Relaxed structures from a DFT study of an adlayer of CH3 on Co/Si-terminated CoSi2(110)

They can include metastable forms and reference structures, such as a clean host or a free molecule. Learned potentials proposed many of the starting structures, and made any amorphous part.

A slab (C6Co30H18Si60), relaxed in rev-vdW-DF2 with the first 54 atoms held:
114
Lattice="11.3475 0 0 -3.7825 10.6985 0 0 0 22.5" pbc="T T F"
Co 0 0 6
Si 6.935 0.446 6
Si 9.456 1.337 6
Co 5.043 1.783 6
Si 0.63 2.229 6
Si 3.152 3.12 6
Co -1.261 3.566 6
Si 5.674 4.012 6
Si 8.195 4.904 6
Co 3.783 5.349 6
Si -0.63 5.795 6
Si 1.891 6.687 6
Co -2.522 7.132 6
Si 4.413 7.578 6
Si 6.935 8.47 6
Co 2.522 8.915 6
Si -1.891 9.361 6
Si 0.63 10.253 6
Si 1.261 0.446 7.891
Co 8.195 0.892 7.891
Si 3.783 1.337 7.891
Si 6.304 2.229 7.891
Co 1.891 2.675 7.891
Si 8.826 3.12 7.891
Si 0 4.012 7.891
Co 6.935 4.458 7.891
Si 2.522 4.904 7.891
Si 5.043 5.795 7.891
Co 0.63 6.241 7.891
Si 7.565 6.687 7.891
Si -1.261 7.578 7.891
Co 5.674 8.024 7.891
Si 1.261 8.47 7.891
Si 3.782 9.361 7.891
Co -0.63 9.807 7.891
Si 6.304 10.253 7.891
Co 0 0 9.783
Si 6.935 0.446 9.783
Si 9.456 1.337 9.783
Co 5.043 1.783 9.783
Si 0.63 2.229 9.783
Si 3.152 3.12 9.783
Co -1.261 3.566 9.783
Si 5.674 4.012 9.783
Si 8.195 4.904 9.783
Co 3.783 5.349 9.783
Si -0.63 5.795 9.783
Si 1.891 6.687 9.783
Co -2.522 7.132 9.783
Si 4.413 7.578 9.783
Si 6.935 8.47 9.783
Co 2.522 8.915 9.783
Si -1.891 9.361 9.783
Si 0.63 10.253 9.783
Si 1.263 0.48 11.636
Si 0.003 4.051 11.637
Co 0.651 6.259 11.568
Co 8.196 0.888 11.699
Si 3.798 1.323 11.656
Si 6.301 2.267 11.653
Co 1.892 2.682 11.741
Si 8.824 3.128 11.651
Co 6.91 4.476 11.692
Si 2.525 4.906 11.668
Si 5.017 5.799 11.653
Si 7.617 6.706 11.743
Si -1.249 7.559 11.675
Si 1.285 8.479 11.699
Si 3.776 9.364 11.669
Co -0.649 9.797 11.722
Si 6.333 10.244 11.707
Co 5.702 8.027 11.75
Si 9.561 1.408 13.43
Si 8.255 4.918 13.433
Si 4.296 7.476 13.367
Si 6.89 0.395 13.466
Co 5.062 1.784 13.537
Si 3.202 3.121 13.516
Co -1.245 3.601 13.503
Si 5.62 4.041 13.52
Si -0.461 5.721 13.513
Si 1.793 6.724 13.514
Si -1.949 9.249 13.51
Si 0.69 10.318 13.456
Co -3.719 10.688 13.514
Si 0.586 2.237 13.557
Co 3.72 5.367 13.56
Co -2.355 7.013 13.604
Co 2.528 8.87 13.612
Si 6.996 8.445 13.655
C 0.948 1.275 15.199
C 6.039 3.081 15.161
C 2.838 4.074 15.187
C -1.476 8.419 15.204
C 3.465 10.271 15.177
H 0.504 0.207 15.252
H 5.555 2.044 15.284
H 7.115 2.947 15.334
H 3.27 5.133 15.314
H 3.084 9.195 15.332
H 2.012 1.163 15.449
H 1.768 4.172 15.41
H -1.872 7.364 15.386
H -0.392 8.364 15.373
H 4.535 10.245 15.42
C 6.476 8.022 15.47
H 6.278 6.944 15.575
H 5.582 8.573 15.798
H 6.695 0.138 15.942
H 0.406 1.792 16.005
H 3.347 3.511 15.984
H 5.59 3.65 15.989
H -1.961 9.007 16
H 7.3 8.293 16.147

A slab (C8Co30H24Si60), relaxed in rev-vdW-DF2 with the first 54 atoms held:
122
Lattice="11.3475 0 0 -3.7825 10.6985 0 0 0 22.5" pbc="T T F"
Co 0 0 6
Si 6.935 0.446 6
Si 9.456 1.337 6
Co 5.043 1.783 6
Si 0.63 2.229 6
Si 3.152 3.12 6
Co -1.261 3.566 6
Si 5.674 4.012 6
Si 8.195 4.904 6
Co 3.783 5.349 6
Si -0.63 5.795 6
Si 1.891 6.687 6
Co -2.522 7.132 6
Si 4.413 7.578 6
Si 6.935 8.47 6
Co 2.522 8.915 6
Si -1.891 9.361 6
Si 0.63 10.253 6
Si 1.261 0.446 7.891
Co 8.195 0.892 7.891
Si 3.783 1.337 7.891
Si 6.304 2.229 7.891
Co 1.891 2.675 7.891
Si 8.826 3.12 7.891
Si 0 4.012 7.891
Co 6.935 4.458 7.891
Si 2.522 4.904 7.891
Si 5.043 5.795 7.891
Co 0.63 6.241 7.891
Si 7.565 6.687 7.891
Si -1.261 7.578 7.891
Co 5.674 8.024 7.891
Si 1.261 8.47 7.891
Si 3.782 9.361 7.891
Co -0.63 9.807 7.891
Si 6.304 10.253 7.891
Co 0 0 9.783
Si 6.935 0.446 9.783
Si 9.456 1.337 9.783
Co 5.043 1.783 9.783
Si 0.63 2.229 9.783
Si 3.152 3.12 9.783
Co -1.261 3.566 9.783
Si 5.674 4.012 9.783
Si 8.195 4.904 9.783
Co 3.783 5.349 9.783
Si -0.63 5.795 9.783
Si 1.891 6.687 9.783
Co -2.522 7.132 9.783
Si 4.413 7.578 9.783
Si 6.935 8.47 9.783
Co 2.522 8.915 9.783
Si -1.891 9.361 9.783
Si 0.63 10.253 9.783
Si 6.311 2.23 11.649
Si 0.011 4.055 11.624
Si 2.512 4.861 11.626
Si 7.557 6.686 11.649
Co -0.631 9.808 11.577
Si 1.269 0.435 11.655
Co 8.234 0.881 11.733
Si 3.801 1.315 11.664
Co 1.88 2.659 11.746
Si 8.845 3.087 11.681
Co 6.934 4.458 11.705
Si 5.024 5.828 11.681
Co 0.642 6.258 11.745
Si -1.279 7.602 11.664
Co 5.635 8.034 11.731
Si 1.251 8.482 11.654
Si 3.741 9.332 11.701
Si 6.345 10.281 11.7
Si 6.846 0.35 13.354
Si 5.585 3.972 13.415
Si 8.285 4.945 13.413
Si 7.021 8.565 13.355
Si 0.548 2.151 13.484
Si 3.221 3.101 13.499
Co -1.216 3.593 13.478
Co 3.739 5.326 13.482
Si -0.7 5.817 13.497
Si 1.973 6.766 13.483
Si -1.754 9.302 13.52
Si 0.489 10.313 13.521
Si 9.513 1.34 13.637
Co 5.067 1.727 13.57
Co 8.801 7.189 13.569
Si 4.355 7.578 13.635
Co 2.374 8.989 13.564
Co -3.64 10.627 13.564
C 6.053 3.106 15.093
C 7.82 5.808 15.093
C 1.001 1.289 15.174
H 7.139 3.045 15.221
C 2.97 3.969 15.215
C -0.444 4.951 15.214
H 6.733 5.863 15.221
C 1.51 7.627 15.171
H 0.607 0.224 15.332
H 5.647 2.05 15.29
H -0.76 3.848 15.261
H 3.29 5.073 15.264
H 8.221 6.866 15.289
H 0.429 7.698 15.347
H 1.911 8.689 15.334
H 2.082 1.223 15.359
C 9.032 1.076 15.502
C 4.841 7.879 15.489
H 1.939 3.944 15.575
H 0.588 4.978 15.569
H 7.987 1.32 15.738
H 4.789 8.948 15.732
H 9.212 0.034 15.8
H 5.843 7.517 15.755
H 5.617 3.692 15.916
H 8.258 5.222 15.914
H 0.506 1.849 15.983
H 3.611 3.47 15.953
H -1.083 5.45 15.953
H 1.997 7.061 15.981
H 9.673 1.721 16.121
H 4.116 7.35 16.127

A slab (C8Co30H24Si60), relaxed in rev-vdW-DF2 with the first 54 atoms held:
122
Lattice="11.3475 0 0 -3.7825 10.6985 0 0 0 22.5" pbc="T T F"
Co 0 0 6
Si 6.935 0.446 6
Si 9.456 1.337 6
Co 5.043 1.783 6
Si 0.63 2.229 6
Si 3.152 3.12 6
Co -1.261 3.566 6
Si 5.674 4.012 6
Si 8.195 4.904 6
Co 3.783 5.349 6
Si -0.63 5.795 6
Si 1.891 6.687 6
Co -2.522 7.132 6
Si 4.413 7.578 6
Si 6.935 8.47 6
Co 2.522 8.915 6
Si -1.891 9.361 6
Si 0.63 10.253 6
Si 1.261 0.446 7.891
Co 8.195 0.892 7.891
Si 3.783 1.337 7.891
Si 6.304 2.229 7.891
Co 1.891 2.675 7.891
Si 8.826 3.12 7.891
Si 0 4.012 7.891
Co 6.935 4.458 7.891
Si 2.522 4.904 7.891
Si 5.043 5.795 7.891
Co 0.63 6.241 7.891
Si 7.565 6.687 7.891
Si -1.261 7.578 7.891
Co 5.674 8.024 7.891
Si 1.261 8.47 7.891
Si 3.782 9.361 7.891
Co -0.63 9.807 7.891
Si 6.304 10.253 7.891
Co 0 0 9.783
Si 6.935 0.446 9.783
Si 9.456 1.337 9.783
Co 5.043 1.783 9.783
Si 0.63 2.229 9.783
Si 3.152 3.12 9.783
Co -1.261 3.566 9.783
Si 5.674 4.012 9.783
Si 8.195 4.904 9.783
Co 3.783 5.349 9.783
Si -0.63 5.795 9.783
Si 1.891 6.687 9.783
Co -2.522 7.132 9.783
Si 4.413 7.578 9.783
Si 6.935 8.47 9.783
Co 2.522 8.915 9.783
Si -1.891 9.361 9.783
Si 0.63 10.253 9.783
Si 6.318 2.237 11.635
Si 8.827 3.098 11.63
Si 7.524 6.68 11.609
Co 5.661 8.033 11.623
Si 1.255 8.45 11.637
Si 1.246 0.44 11.69
Co 8.178 0.865 11.718
Si 3.807 1.32 11.652
Co 1.901 2.665 11.728
Si -0.007 4.04 11.656
Co 6.938 4.455 11.691
Si 2.532 4.874 11.66
Si 5.031 5.82 11.65
Co 0.616 6.246 11.741
Si -1.322 7.599 11.712
Si 3.746 9.34 11.722
Si 6.315 10.25 11.657
Co -0.646 9.796 11.768
Si 9.525 1.412 13.398
Si -0.782 5.787 13.447
Si 0.777 10.359 13.394
Co 5.122 1.774 13.512
Si 0.561 2.196 13.454
Si 3.266 3.12 13.464
Co 10.066 3.559 13.525
Si 5.645 3.996 13.459
Si 8.201 4.86 13.489
Co 3.821 5.348 13.528
Si 1.987 6.672 13.463
Co 8.655 7.087 13.498
Si 4.434 7.545 13.505
Si 6.877 8.567 13.488
Co 2.451 8.86 13.537
Si 6.982 0.34 13.64
Si -1.975 9.268 13.606
Co 7.52 10.696 13.554
C 6.058 3.064 15.113
C 7.738 5.84 15.126
C 0.883 1.373 15.164
C 2.986 3.973 15.186
C -0.501 4.941 15.171
C 1.721 7.494 15.2
H 0.428 0.327 15.294
H 5.591 2.022 15.257
H 7.132 2.944 15.292
H -0.848 3.843 15.265
H 3.368 5.049 15.296
H 6.656 5.945 15.282
H 8.16 6.897 15.264
H 1.905 8.627 15.271
H 1.942 1.276 15.43
C 7.617 0.23 15.472
H 1.941 3.988 15.504
H 0.539 4.954 15.506
C -1.418 9.231 15.458
H 4.575 10.119 15.548
H 0.704 7.382 15.59
H -0.82 8.333 15.655
H -0.828 10.107 15.774
H 8.078 1.153 15.858
H 0.341 1.954 15.928
H 3.573 3.414 15.927
H 5.607 3.644 15.932
H -1.12 5.461 15.915
H 2.448 7.05 15.895
H 8.186 5.278 15.959
H -2.326 9.173 16.08
H 2.969 10.68 16.108

A slab (C8Co30H24Si60), relaxed in rev-vdW-DF2 with the first 54 atoms held:
122
Lattice="11.3475 0 0 -3.7825 10.6985 0 0 0 22.5" pbc="T T F"
Co 0 0 6
Si 6.935 0.446 6
Si 9.456 1.337 6
Co 5.043 1.783 6
Si 0.63 2.229 6
Si 3.152 3.12 6
Co -1.261 3.566 6
Si 5.674 4.012 6
Si 8.195 4.904 6
Co 3.783 5.349 6
Si -0.63 5.795 6
Si 1.891 6.687 6
Co -2.522 7.132 6
Si 4.413 7.578 6
Si 6.935 8.47 6
Co 2.522 8.915 6
Si -1.891 9.361 6
Si 0.63 10.253 6
Si 1.261 0.446 7.891
Co 8.195 0.892 7.891
Si 3.783 1.337 7.891
Si 6.304 2.229 7.891
Co 1.891 2.675 7.891
Si 8.826 3.12 7.891
Si 0 4.012 7.891
Co 6.935 4.458 7.891
Si 2.522 4.904 7.891
Si 5.043 5.795 7.891
Co 0.63 6.241 7.891
Si 7.565 6.687 7.891
Si -1.261 7.578 7.891
Co 5.674 8.024 7.891
Si 1.261 8.47 7.891
Si 3.782 9.361 7.891
Co -0.63 9.807 7.891
Si 6.304 10.253 7.891
Co 0 0 9.783
Si 6.935 0.446 9.783
Si 9.456 1.337 9.783
Co 5.043 1.783 9.783
Si 0.63 2.229 9.783
Si 3.152 3.12 9.783
Co -1.261 3.566 9.783
Si 5.674 4.012 9.783
Si 8.195 4.904 9.783
Co 3.783 5.349 9.783
Si -0.63 5.795 9.783
Si 1.891 6.687 9.783
Co -2.522 7.132 9.783
Si 4.413 7.578 9.783
Si 6.935 8.47 9.783
Co 2.522 8.915 9.783
Si -1.891 9.361 9.783
Si 0.63 10.253 9.783
Co 8.199 0.865 11.589
Si 8.825 3.071 11.642
Si 2.518 4.868 11.641
Si 7.527 6.651 11.6
Si 1.236 0.454 11.68
Si 3.808 1.332 11.654
Si 6.316 2.206 11.653
Co 1.906 2.668 11.743
Si -0.008 4.038 11.663
Co 6.92 4.436 11.693
Si 5.025 5.818 11.67
Co 0.643 6.259 11.746
Si -1.298 7.595 11.701
Co 5.648 8.025 11.734
Si 1.26 8.477 11.662
Si 3.752 9.34 11.722
Co -0.671 9.801 11.739
Si 6.306 10.28 11.657
Si -0.768 5.747 13.424
Si 2.028 6.772 13.449
Si 7.041 8.592 13.356
Si 0.677 10.36 13.389
Co 11.316 0.009 13.536
Si 7.058 0.401 13.496
Si 9.397 1.336 13.527
Si 0.529 2.197 13.452
Si 3.253 3.087 13.513
Co 10.036 3.524 13.517
Si 5.623 3.973 13.453
Si 8.209 4.861 13.467
Co 3.782 5.325 13.49
Co 8.705 7.082 13.479
Co 5.133 1.734 13.565
Co 2.443 9.004 13.596
Si -1.934 9.287 13.641
Si 4.417 7.567 13.652
C 6.078 3.055 15.126
C 7.78 5.805 15.116
C 0.849 1.387 15.17
C 2.992 3.966 15.222
C -0.471 4.938 15.158
H 8.154 6.883 15.231
C 1.605 7.559 15.165
H 0.377 0.349 15.293
H 5.615 2.019 15.31
H 7.159 2.931 15.271
H -0.832 3.853 15.271
H 3.333 5.066 15.267
H 6.699 5.854 15.291
H 1.88 8.657 15.338
H 1.904 1.282 15.45
H 0.538 7.501 15.392
H 0.579 4.942 15.458
C 4.919 8.03 15.471
C -1.475 9.259 15.527
H 1.961 3.959 15.581
H 5.058 9.118 15.558
H 5.84 7.534 15.809
H -0.976 8.321 15.797
H 0.301 1.971 15.927
H 5.651 3.652 15.946
H 8.264 5.268 15.944
H -1.06 5.482 15.91
H 2.18 7.023 15.936
H -0.84 10.093 15.863
H 3.625 3.466 15.967
H -2.426 9.292 16.082
H 4.112 7.724 16.155

A slab (C8Co30H24Si60), relaxed in rev-vdW-DF2 with the first 54 atoms held:
122
Lattice="11.3475 0 0 -3.7825 10.6985 0 0 0 22.5" pbc="T T F"
Co 0 0 6
Si 6.935 0.446 6
Si 9.456 1.337 6
Co 5.043 1.783 6
Si 0.63 2.229 6
Si 3.152 3.12 6
Co -1.261 3.566 6
Si 5.674 4.012 6
Si 8.195 4.904 6
Co 3.783 5.349 6
Si -0.63 5.795 6
Si 1.891 6.687 6
Co -2.522 7.132 6
Si 4.413 7.578 6
Si 6.935 8.47 6
Co 2.522 8.915 6
Si -1.891 9.361 6
Si 0.63 10.253 6
Si 1.261 0.446 7.891
Co 8.195 0.892 7.891
Si 3.783 1.337 7.891
Si 6.304 2.229 7.891
Co 1.891 2.675 7.891
Si 8.826 3.12 7.891
Si 0 4.012 7.891
Co 6.935 4.458 7.891
Si 2.522 4.904 7.891
Si 5.043 5.795 7.891
Co 0.63 6.241 7.891
Si 7.565 6.687 7.891
Si -1.261 7.578 7.891
Co 5.674 8.024 7.891
Si 1.261 8.47 7.891
Si 3.782 9.361 7.891
Co -0.63 9.807 7.891
Si 6.304 10.253 7.891
Co 0 0 9.783
Si 6.935 0.446 9.783
Si 9.456 1.337 9.783
Co 5.043 1.783 9.783
Si 0.63 2.229 9.783
Si 3.152 3.12 9.783
Co -1.261 3.566 9.783
Si 5.674 4.012 9.783
Si 8.195 4.904 9.783
Co 3.783 5.349 9.783
Si -0.63 5.795 9.783
Si 1.891 6.687 9.783
Co -2.522 7.132 9.783
Si 4.413 7.578 9.783
Si 6.935 8.47 9.783
Co 2.522 8.915 9.783
Si -1.891 9.361 9.783
Si 0.63 10.253 9.783
Si 8.826 3.087 11.631
Si -0.009 4.038 11.635
Si 2.493 4.865 11.595
Si 7.542 6.662 11.622
Si 1.235 8.445 11.613
Si 6.317 10.273 11.646
Si 1.254 0.443 11.662
Co 8.164 0.858 11.728
Si 3.796 1.345 11.661
Si 6.296 2.221 11.682
Co 1.885 2.656 11.662
Co 6.94 4.443 11.708
Si 5.056 5.832 11.655
Co 0.634 6.248 11.734
Si -1.301 7.591 11.695
Co 5.662 8.048 11.724
Si 3.731 9.344 11.752
Co -0.652 9.798 11.755
Si 9.556 1.391 13.381
Si 3.184 3.125 13.447
Si 5.582 3.988 13.438
Co 3.743 5.286 13.414
Si 7.071 8.596 13.355
Si 0.712 10.377 13.405
Co 0.021 0.013 13.54
Si 0.605 2.215 13.459
Co 10.092 3.533 13.507
Si 8.24 4.845 13.49
Si -0.724 5.754 13.455
Si 1.966 6.621 13.525
Co 8.737 7.073 13.503
Si 4.33 7.526 13.532
Co 2.347 8.86 13.521
Si 6.92 0.349 13.619
Co 5.043 1.776 13.569
Si -1.895 9.27 13.653
C -0.32 4.833 15.125
C 0.889 1.382 15.17
C 5.867 3.167 15.167
H -0.812 3.796 15.249
C 7.884 5.79 15.157
H 8.227 6.887 15.242
C 1.636 7.524 15.212
H 0.416 0.338 15.286
H 5.477 2.086 15.289
H 0.753 4.692 15.314
H 1.804 8.658 15.272
C 7.585 0.316 15.434
H 6.823 5.816 15.421
C 4.859 7.536 15.408
H 1.94 1.281 15.465
H 6.92 3.134 15.475
H 0.603 7.4 15.546
C -1.408 9.272 15.529
H 4.655 10.325 15.519
H 5.913 7.807 15.566
H 7.924 1.304 15.781
H 4.688 6.537 15.846
H -0.864 8.356 15.787
H 0.331 1.967 15.918
H 5.261 3.717 15.903
H -0.779 5.402 15.949
H -0.8 10.133 15.851
H 8.45 5.281 15.95
H 2.319 7.093 15.955
H 4.247 8.257 15.967
H -2.349 9.27 16.102
H 2.991 10.67 16.097

A slab (C10Co30H30Si60), relaxed in rev-vdW-DF2 with the first 54 atoms held:
130
Lattice="11.3475 0 0 -3.7825 10.6985 0 0 0 22.5" pbc="T T F"
Co 0 0 6
Si 6.935 0.446 6
Si 9.456 1.337 6
Co 5.043 1.783 6
Si 0.63 2.229 6
Si 3.152 3.12 6
Co -1.261 3.566 6
Si 5.674 4.012 6
Si 8.195 4.904 6
Co 3.783 5.349 6
Si -0.63 5.795 6
Si 1.891 6.687 6
Co -2.522 7.132 6
Si 4.413 7.578 6
Si 6.935 8.47 6
Co 2.522 8.915 6
Si -1.891 9.361 6
Si 0.63 10.253 6
Si 1.261 0.446 7.891
Co 8.195 0.892 7.891
Si 3.783 1.337 7.891
Si 6.304 2.229 7.891
Co 1.891 2.675 7.891
Si 8.826 3.12 7.891
Si 0 4.012 7.891
Co 6.935 4.458 7.891
Si 2.522 4.904 7.891
Si 5.043 5.795 7.891
Co 0.63 6.241 7.891
Si 7.565 6.687 7.891
Si -1.261 7.578 7.891
Co 5.674 8.024 7.891
Si 1.261 8.47 7.891
Si 3.782 9.361 7.891
Co -0.63 9.807 7.891
Si 6.304 10.253 7.891
Co 0 0 9.783
Si 6.935 0.446 9.783
Si 9.456 1.337 9.783
Co 5.043 1.783 9.783
Si 0.63 2.229 9.783
Si 3.152 3.12 9.783
Co -1.261 3.566 9.783
Si 5.674 4.012 9.783
Si 8.195 4.904 9.783
Co 3.783 5.349 9.783
Si -0.63 5.795 9.783
Si 1.891 6.687 9.783
Co -2.522 7.132 9.783
Si 4.413 7.578 9.783
Si 6.935 8.47 9.783
Co 2.522 8.915 9.783
Si -1.891 9.361 9.783
Si 0.63 10.253 9.783
Si 3.767 1.309 11.607
Si 8.831 3.13 11.634
Si 0.014 4.013 11.643
Si 2.528 4.891 11.63
Si 7.541 6.634 11.608
Si -1.273 7.608 11.645
Si 1.232 8.442 11.605
Si 6.286 10.229 11.61
Si 1.214 0.423 11.749
Co 8.2 0.896 11.724
Si 6.29 2.229 11.699
Co 1.88 2.644 11.744
Si 5.033 5.802 11.665
Co 0.641 6.233 11.67
Co 5.672 8.022 11.702
Si 3.761 9.396 11.671
Co 6.911 4.442 11.783
Co -0.657 9.802 11.794
Si 9.58 1.485 13.355
Co 4.965 1.804 13.44
Si 3.259 3.259 13.368
Si -0.689 5.786 13.385
Si 1.928 6.693 13.442
Co 8.813 7.076 13.418
Si 4.295 7.578 13.404
Si 7.025 8.462 13.425
Co -1.229 3.585 13.501
Si 8.255 4.873 13.52
Co 3.771 5.373 13.525
Co 2.457 8.905 13.456
Si 0.721 10.329 13.466
Co 7.415 10.668 13.525
Si 6.902 0.42 13.575
Si 0.626 2.148 13.638
Si -1.974 9.294 13.63
Si 5.641 3.97 13.683
C 4.199 0.581 15.126
C -0.268 4.944 15.071
C 4.54 6.76 15.141
C 1.509 7.602 15.104
C 6.545 9.293 15.111
H 4.628 1.636 15.2
H -0.775 3.931 15.248
H 0.806 4.801 15.225
C 8.113 5.896 15.178
H 8.673 6.891 15.186
H 1.947 8.659 15.221
H 6.815 10.402 15.249
H 4.129 5.691 15.271
H 0.433 7.695 15.271
H 5.467 9.251 15.29
H 3.156 0.695 15.398
C 7.474 0.71 15.408
H 7.998 1.67 15.53
C 1.085 2.188 15.523
H 7.113 6.117 15.538
H 5.578 6.726 15.473
C 5.987 3.818 15.598
C -1.675 9.264 15.574
H 4.373 10.615 15.74
H 1.589 1.269 15.834
H 1.719 3.035 15.827
H 6.929 3.299 15.814
H 4.735 0.041 15.922
H 8.646 5.319 15.948
H -0.681 5.556 15.886
H 1.961 7.042 15.935
H 3.954 7.336 15.869
H 7.075 8.79 15.931
H -0.627 9.125 15.856
H 5.161 3.234 16.029
H -2.24 8.428 16.003
H 6.611 0.708 16.087
H 0.137 2.234 16.083
H 6 4.774 16.133
H -2.04 10.17 16.077

A slab (C10Co30H30Si60), relaxed in rev-vdW-DF2 with the first 54 atoms held:
130
Lattice="11.3475 0 0 -3.7825 10.6985 0 0 0 22.5" pbc="T T F"
Co 0 0 6
Si 6.935 0.446 6
Si 9.456 1.337 6
Co 5.043 1.783 6
Si 0.63 2.229 6
Si 3.152 3.12 6
Co -1.261 3.566 6
Si 5.674 4.012 6
Si 8.195 4.904 6
Co 3.783 5.349 6
Si -0.63 5.795 6
Si 1.891 6.687 6
Co -2.522 7.132 6
Si 4.413 7.578 6
Si 6.935 8.47 6
Co 2.522 8.915 6
Si -1.891 9.361 6
Si 0.63 10.253 6
Si 1.261 0.446 7.891
Co 8.195 0.892 7.891
Si 3.783 1.337 7.891
Si 6.304 2.229 7.891
Co 1.891 2.675 7.891
Si 8.826 3.12 7.891
Si 0 4.012 7.891
Co 6.935 4.458 7.891
Si 2.522 4.904 7.891
Si 5.043 5.795 7.891
Co 0.63 6.241 7.891
Si 7.565 6.687 7.891
Si -1.261 7.578 7.891
Co 5.674 8.024 7.891
Si 1.261 8.47 7.891
Si 3.782 9.361 7.891
Co -0.63 9.807 7.891
Si 6.304 10.253 7.891
Co 0 0 9.783
Si 6.935 0.446 9.783
Si 9.456 1.337 9.783
Co 5.043 1.783 9.783
Si 0.63 2.229 9.783
Si 3.152 3.12 9.783
Co -1.261 3.566 9.783
Si 5.674 4.012 9.783
Si 8.195 4.904 9.783
Co 3.783 5.349 9.783
Si -0.63 5.795 9.783
Si 1.891 6.687 9.783
Co -2.522 7.132 9.783
Si 4.413 7.578 9.783
Si 6.935 8.47 9.783
Co 2.522 8.915 9.783
Si -1.891 9.361 9.783
Si 0.63 10.253 9.783
Si 3.768 1.312 11.613
Si 6.297 2.244 11.642
Si 8.809 3.091 11.627
Si 2.517 4.903 11.644
Si 7.55 6.642 11.6
Si 1.258 8.494 11.631
Si 3.774 9.384 11.643
Si 1.256 0.436 11.675
Co 8.208 0.874 11.726
Co 1.886 2.676 11.684
Si -0.014 4.053 11.656
Co 6.912 4.459 11.724
Si 5.007 5.818 11.677
Co 0.621 6.247 11.717
Si -1.281 7.555 11.718
Co -0.667 9.783 11.709
Si 6.34 10.239 11.681
Co 5.685 8.029 11.766
Si 0.55 2.218 13.395
Si 3.203 3.133 13.413
Si 5.564 3.95 13.432
Si 1.952 6.828 13.361
Si 0.701 10.318 13.37
Si 6.858 0.431 13.46
Si 9.528 1.376 13.469
Co 5.005 1.765 13.493
Co 10.081 3.543 13.45
Si 8.297 4.898 13.456
Co 8.728 7.078 13.451
Si 4.329 7.543 13.474
Si 7.06 8.558 13.471
Co 2.519 8.934 13.524
Co 0.049 0.024 13.603
Co 3.705 5.35 13.593
Si -0.649 5.752 13.635
Si -1.862 9.235 13.623
C 1.12 1.408 15.082
H 1.538 3.887 15.141
C 2.624 4.012 15.067
H 2.215 1.455 15.154
H 5.419 2.025 15.244
C 9.315 2.228 15.199
C 5.805 3.11 15.162
H 9.687 3.319 15.232
H 2.72 5.124 15.218
C 7.932 5.691 15.181
C 4.659 6.813 15.245
H 8.184 6.806 15.237
C 6.604 9.295 15.218
C 3.242 10.319 15.209
H 0.909 0.333 15.299
H 4.624 5.695 15.318
H 2.942 9.203 15.266
H 6.686 10.401 15.348
C -1.151 9.244 15.433
H 6.839 3.086 15.51
H 6.89 5.617 15.499
C -0.15 6.013 15.515
H -0.273 8.588 15.488
H 5.555 9.098 15.451
H 8.291 2.254 15.579
H 5.663 7.053 15.605
H 0.701 6.696 15.671
H 4.241 10.365 15.655
H -0.841 10.24 15.786
H 6.293 0.107 15.871
H 9.95 1.722 15.941
H 0.658 1.973 15.904
H 3.121 3.53 15.92
H 5.193 3.639 15.906
H 8.582 5.223 15.934
H 3.904 7.213 15.938
H 0.107 5.044 15.967
H 7.245 8.829 15.981
H -1.001 6.429 16.07
H -1.913 8.852 16.128
